Relaxed crystal structures

In2Ta2O5 (Immm), relaxed in r2SCAN:
{"group": "Immm", "cell": {"a": 3.061, "b": 3.809, "c": 27.958}, "sites": [["In", "4i", 0, 0, 0.2912], ["Ta", "4j", 0.5, 0, 0.0573], ["O", "2a", 0, 0, 0], ["O", "4i", 0, 0, 0.0983], ["O", "4i", 0, 0, 0.45]]}

In2Ta2O5 (Cmcm), relaxed in r2SCAN:
{"group": "Cmcm", "cell": {"a": 3.823, "b": 45.572, "c": 3.756}, "sites": [["Ta", "4c", 0, 0.0305, 0.25], ["Ta", "4c", 0, 0.1136, 0.25], ["O", "4c", 0, 0.9821, 0.25], ["O", "4c", 0, 0.5304, 0.25], ["O", "4c", 0, 0.0725, 0.25], ["O", "4c", 0, 0.8763, 0.25], ["O", "4c", 0, 0.6217, 0.25], ["In", "4c", 0, 0.3106, 0.25], ["In", "4c", 0, 0.2304, 0.25]]}

In2Ta2O5 (Imm2), relaxed in r2SCAN:
{"group": "Imm2", "cell": {"a": 3.836, "b": 3.813, "c": 41.928}, "sites": [["Ta", "2a", 0, 0, 0], ["Ta", "2b", 0, 0.5, 0.5657], ["Ta", "2b", 0, 0.5, 0.6568], ["Ta", "2a", 0, 0, 0.7227], ["O", "2b", 0, 0.5, 0.993], ["O", "2b", 0, 0.5, 0.5109], ["O", "2a", 0, 0, 0.0513], ["O", "2a", 0, 0, 0.5611], ["O", "2b", 0, 0.5, 0.6095], ["O", "2a", 0, 0, 0.6672], ["O", "2a", 0, 0, 0.1534], ["O", "2b", 0, 0.5, 0.7077], ["O", "2b", 0, 0.5, 0.219], ["O", "2a", 0, 0, 0.7663], ["In", "2a", 0, 0, 0.2909], ["In", "2a", 0, 0, 0.85], ["In", "2a", 0, 0, 0.3902], ["In", "2a", 0, 0, 0.9293]]}

In2Ta2O5 (C2/m), relaxed in r2SCAN:
{"group": "C2/m", "cell": {"a": 11.697, "b": 3.797, "c": 8.754, "beta": 95.56}, "sites": [["In", "4i", 0.3662, 0, 0.0011], ["Ta", "4i", 0.1455, 0, 0.423], ["O", "4i", 0.1267, 0, 0.2203], ["O", "4i", 0.3189, 0, 0.513], ["O", "2c", 0, 0, 0.5]]}

In2Ta2O5 (C2/m), relaxed in r2SCAN:
{"group": "C2/m", "cell": {"a": 11.886, "b": 3.078, "c": 9.769, "beta": 89.88}, "sites": [["In", "4i", 0.1288, 0, 0.463], ["Ta", "4i", 0.1466, 0, 0.9241], ["O", "4i", 0.6841, 0, 0.0652], ["O", "4i", 0.633, 0, 0.8065], ["O", "2a", 0, 0, 0]]}

In2Ta2O5 (Cmcm), relaxed in r2SCAN:
{"group": "Cmcm", "cell": {"a": 3.843, "b": 165.23, "c": 3.843}, "sites": [["Ta", "4c", 0, 0.0082, 0.25], ["Ta", "4c", 0, 0.0312, 0.25], ["Ta", "4c", 0, 0.5477, 0.25], ["Ta", "4c", 0, 0.5707, 0.25], ["Ta", "4c", 0, 0.4129, 0.25], ["Ta", "4c", 0, 0.3899, 0.25], ["Ta", "4c", 0, 0.8734, 0.25], ["Ta", "4c", 0, 0.8505, 0.25], ["O", "4c", 0, 0.0197, 0.25], ["O", "4c", 0, 0.5592, 0.25], ["O", "4c", 0, 0.4014, 0.25], ["O", "4c", 0, 0.8619, 0.25], ["O", "4c", 0, 0.995, 0.25], ["O", "4c", 0, 0.5081, 0.25], ["O", "4c", 0, 0.5344, 0.25], ["O", "4c", 0, 0.9686, 0.25], ["O", "4c", 0, 0.0445, 0.25], ["O", "4c", 0, 0.4524, 0.25], ["O", "4c", 0, 0.4261, 0.25], ["O", "4c", 0, 0.0708, 0.25], ["O", "4c", 0, 0.584, 0.25], ["O", "4c", 0, 0.913, 0.25], ["O", "4c", 0, 0.8867, 0.25], ["O", "4c", 0, 0.6103, 0.25], ["O", "4c", 0, 0.3766, 0.25], ["O", "4c", 0, 0.1263, 0.25], ["O", "4c", 0, 0.1518, 0.25], ["O", "4c", 0, 0.3485, 0.25], ["In", "4c", 0, 0.8301, 0.25], ["In", "4c", 0, 0.6802, 0.25], ["In", "4c", 0, 0.8094, 0.25], ["In", "4c", 0, 0.7009, 0.25], ["In", "4c", 0, 0.7882, 0.25], ["In", "4c", 0, 0.7229, 0.25], ["In", "4c", 0, 0.766, 0.25], ["In", "4c", 0, 0.7448, 0.25]]}

In2Ta2O5 (P21/c), relaxed in r2SCAN:
{"group": "P2_1/c", "cell": {"a": 44.381, "b": 4.91, "c": 5.48, "beta": 108.38}, "sites": [["Ta", "4e", 0.0324, 0.0038, 0.2562], ["Ta", "4e", 0.1154, 0.4965, 0.8481], ["Ta", "4e", 0.1801, 0.5023, 0.3596], ["Ta", "4e", 0.2643, -0.0231, 0.9956], ["O", "4e", 0.0741, 0.3549, 0.8019], ["O", "4e", 0.2221, 0.8571, 0.906], ["O", "4e", 0.0412, 0.8048, 0.5549], ["O", "4e", 0.1071, 0.6949, 0.5485], ["O", "4e", 0.1897, 0.3053, 0.6595], ["O", "4e", 0.2631, 0.2188, 0.7168], ["O", "4e", 0.0134, 0.1782, 0.8801], ["O", "4e", 0.1349, 0.3218, 0.224], ["O", "4e", 0.1618, 0.6785, 0.9842], ["O", "4e", 0.2838, 0.7856, 0.3251], ["In", "4e", 0.3368, 0.0839, 0.6034], ["In", "4e", 0.3831, 0.6001, -0.2049], ["In", "4e", 0.4285, 0.0935, -0.0298], ["In", "4e", 0.4763, 0.5919, 0.1615]]}

In2Ta2O5 (Pm), relaxed in r2SCAN:
{"group": "Pm", "cell": {"a": 3.834, "b": 3.82, "c": 21.042, "beta": 90.76}, "sites": [["Ta", "1a", 0, 0, 0], ["Ta", "1a", 0.5122, 0, 0.1311], ["Ta", "1a", 0.5582, 0, 0.312], ["Ta", "1b", 0.562, 0.5, 0.4428], ["O", "1b", -0.0294, 0.5, 0.9865], ["O", "1a", 0.4939, 0, 0.0281], ["O", "1a", 0.0008, 0, 0.1031], ["O", "1b", 0.4815, 0.5, 0.1288], ["O", "1a", 0.5464, 0, 0.2206], ["O", "1b", 0.5559, 0.5, 0.3361], ["O", "1a", 0.0548, 0, 0.3106], ["O", "1a", 0.5608, 0, 0.4155], ["O", "1b", 0.0623, 0.5, 0.4424], ["O", "1b", 0.5687, 0.5, 0.532], ["In", "1b", 1.0725, 0.5, 0.5926], ["In", "1a", 0.1789, 0, 0.7063], ["In", "1b", 0.6923, 0.5, 0.7858], ["In", "1a", 0.2422, 0, 0.8676]]}

In2Ta2O5 (Pm), relaxed in r2SCAN:
{"group": "Pm", "cell": {"a": 3.837, "b": 3.815, "c": 21.3, "beta": 90.34}, "sites": [["In", "1a", 0, 0, 0], ["In", "1a", 0.0062, 0, 0.1564], ["In", "1a", 0.4978, 0, 0.8848], ["In", "1b", 0.5013, 0.5, 0.0783], ["Ta", "1a", 0.4897, 0, 0.4242], ["Ta", "1a", 0.4962, 0, 0.603], ["Ta", "1a", 0.9864, 0, 0.2951], ["Ta", "1b", 0.5008, 0.5, 0.7323], ["O", "1a", 0.4856, 0, 0.3179], ["O", "1a", 0.4931, 0, 0.5113], ["O", "1a", 0.4995, 0, 0.7045], ["O", "1a", 0.9889, 0, 0.3968], ["O", "1a", 0.9961, 0, 0.5986], ["O", "1b", 0.0003, 0.5, 0.7255], ["O", "1b", 0.4894, 0.5, 0.4169], ["O", "1b", 0.497, 0.5, 0.6251], ["O", "1b", 0.5031, 0.5, 0.8198], ["O", "1b", 0.981, 0.5, 0.2819]]}

In2Ta2O5 (P21/c), no spin, relaxed in r2SCAN:
{"group": "P2_1/c", "cell": {"a": 23.173, "b": 4.988, "c": 5.405, "beta": 107.62}, "sites": [["Ta", "4e", 0.0612, 0.001, 0.7521], ["Ta", "4e", 0.2225, 0.4772, 0.3871], ["O", "4e", 0.1415, 0.3652, 0.298], ["O", "4e", 0.0785, 0.8065, 0.0558], ["O", "4e", 0.2232, 0.722, 0.1125], ["O", "4e", 0.0258, 0.1764, 0.3767], ["O", "4e", 0.2588, 0.2801, 0.7095], ["In", "4e", 0.3698, 0.5622, 1.0661], ["In", "4e", 0.4589, 0.0783, 0.1949]]}
